Relaxed structures: Fm-3m BaF2(111) on P-3m1 SnS2(0001)

3 cells of BaF2(111) on 4 of SnS2(0001), with [11-2] along [11-20]; the film is strained by −2.8% and −2.8% in the plane and +2.6% along its normal. The learned potential PET-MAD placed the film on the substrate, for up to three pairs of terminations. DFT then relaxed up to 6 Å on each side of the interface, with the rest of the substrate held and the rest of the film rigid, and the same atoms of each slab alone.

The interface (18 Ba, 36 F, 32 S and 16 Sn atoms), relaxed in r2SCAN+rVV10:
102
Lattice="7.3279 0 0 -3.6639 6.3461 0 0 0 57.6" pbc="T T F"
S 1.834 1.06 7.049
S 5.498 1.06 7.049
S 0.002 4.234 7.049
S 3.666 4.234 7.049
Sn 0.002 0.003 8.513
Sn 3.666 0.003 8.513
Sn -1.83 3.176 8.513
Sn 1.834 3.176 8.513
S 0 2.118 9.976
S 3.664 2.118 9.976
S -1.832 5.291 9.976
S 1.832 5.291 9.976
S 1.832 1.058 12.973
S 5.496 1.058 12.973
S 0 4.231 12.973
S 3.664 4.231 12.973
Sn 0 0 14.437
Sn 3.664 0 14.437
Sn -1.832 3.173 14.437
Sn 1.832 3.173 14.437
S 0 2.115 15.901
S 3.664 2.115 15.901
S -1.832 5.288 15.901
S 1.832 5.288 15.901
S 1.832 1.058 18.901
S 5.496 1.058 18.901
S 0 4.231 18.901
S 3.664 4.231 18.901
Sn 0 0 20.365
Sn 3.664 0 20.365
Sn -1.832 3.173 20.365
Sn 1.832 3.173 20.365
S 0 2.115 21.829
S 3.664 2.115 21.829
S -1.832 5.288 21.829
S 1.832 5.288 21.829
S 5.486 1.043 24.838
S 1.835 1.064 24.836
S -0.001 4.222 24.839
S 3.68 4.212 24.837
Sn -1.828 3.165 26.311
Sn 1.831 3.166 26.305
Sn 0.002 6.334 26.305
Sn 3.666 6.337 26.282
S -0.023 2.104 27.764
S 3.666 2.104 27.771
S -1.823 5.306 27.763
S 1.85 5.257 27.759
F 1.322 2.029 30.523
F 4.948 4.119 30.527
F 1.28 6.288 30.542
Ba 3.737 2.032 31.434
Ba 0.074 4.144 31.4
Ba -3.588 6.261 31.399
F -1.13 2.03 32.381
F 2.509 4.16 32.38
F -1.157 6.246 32.38
F 3.737 2.03 34.086
F 0.074 4.145 34.065
F -3.59 6.261 34.064
Ba -1.144 2.03 35.051
Ba 2.515 4.149 35.051
Ba -1.149 6.258 35.051
F 1.295 2.03 36.008
F -2.369 4.146 36.008
F 1.295 6.261 36.008
F -1.147 2.032 37.749
F 2.517 4.147 37.749
F -1.147 6.263 37.749
Ba 1.296 2.031 38.701
Ba -2.368 4.147 38.701
Ba 1.296 6.262 38.701
F 3.738 2.03 39.653
F 0.074 4.146 39.653
F -3.59 6.261 39.653
F 1.296 2.032 41.393
F -2.368 4.147 41.393
F 1.296 6.263 41.393
Ba 3.738 2.031 42.346
Ba 0.074 4.147 42.346
Ba -3.59 6.262 42.346
F -1.147 2.03 43.298
F 2.517 4.146 43.298
F -1.147 6.261 43.298
F 3.739 2.032 45.038
F 0.075 4.147 45.038
F -3.589 6.263 45.038
Ba -1.149 2.031 46.001
Ba 2.515 4.146 46.001
Ba -1.149 6.262 46.001
F 1.296 2.031 46.969
F -2.368 4.147 46.969
F 1.296 6.262 46.969
F -1.147 2.028 48.672
F 2.517 4.143 48.672
F -1.147 6.258 48.672
Ba 1.294 2.027 49.643
Ba -2.37 4.142 49.643
Ba 1.294 6.258 49.643
F 3.739 2.028 50.551
F 0.075 4.143 50.551
F -3.589 6.258 50.551

The strained slab of Fm-3m BaF2(111) alone (18 Ba and 36 F atoms), relaxed in r2SCAN+rVV10:
54
Lattice="7.3279 0 0 -3.6639 6.3461 0 0 0 33.6" pbc="T T F"
F 1.296 2.03 6.775
F -2.369 4.145 6.775
F 1.294 6.261 6.774
Ba 3.737 2.028 7.684
Ba 0.073 4.143 7.679
Ba -3.591 6.258 7.678
F -1.147 2.027 8.652
F 2.516 4.145 8.651
F -1.149 6.257 8.652
F 3.738 2.029 10.353
F 0.075 4.145 10.355
F -3.59 6.26 10.355
Ba -1.146 2.026 11.322
Ba 2.517 4.143 11.322
Ba -1.148 6.256 11.321
F 1.297 2.028 12.283
F -2.367 4.144 12.283
F 1.297 6.259 12.283
F -1.145 2.03 14.023
F 2.519 4.145 14.023
F -1.145 6.261 14.023
Ba 1.297 2.029 14.976
Ba -2.367 4.145 14.976
Ba 1.297 6.26 14.976
F 3.739 2.028 15.928
F 0.075 4.144 15.928
F -3.589 6.259 15.928
F 1.297 2.03 17.668
F -2.367 4.145 17.668
F 1.297 6.261 17.668
Ba 3.74 2.029 18.621
Ba 0.076 4.145 18.621
Ba -3.588 6.26 18.621
F -1.146 2.028 19.573
F 2.518 4.144 19.573
F -1.146 6.259 19.573
F 3.74 2.03 21.313
F 0.076 4.145 21.313
F -3.588 6.261 21.313
Ba -1.148 2.029 22.276
Ba 2.516 4.144 22.276
Ba -1.148 6.26 22.276
F 1.297 2.029 23.243
F -2.367 4.145 23.243
F 1.297 6.26 23.243
F -1.146 2.026 24.947
F 2.518 4.141 24.947
F -1.146 6.257 24.947
Ba 1.295 2.025 25.918
Ba -2.369 4.14 25.918
Ba 1.295 6.256 25.918
F 3.74 2.026 26.826
F 0.076 4.141 26.826
F -3.588 6.257 26.826
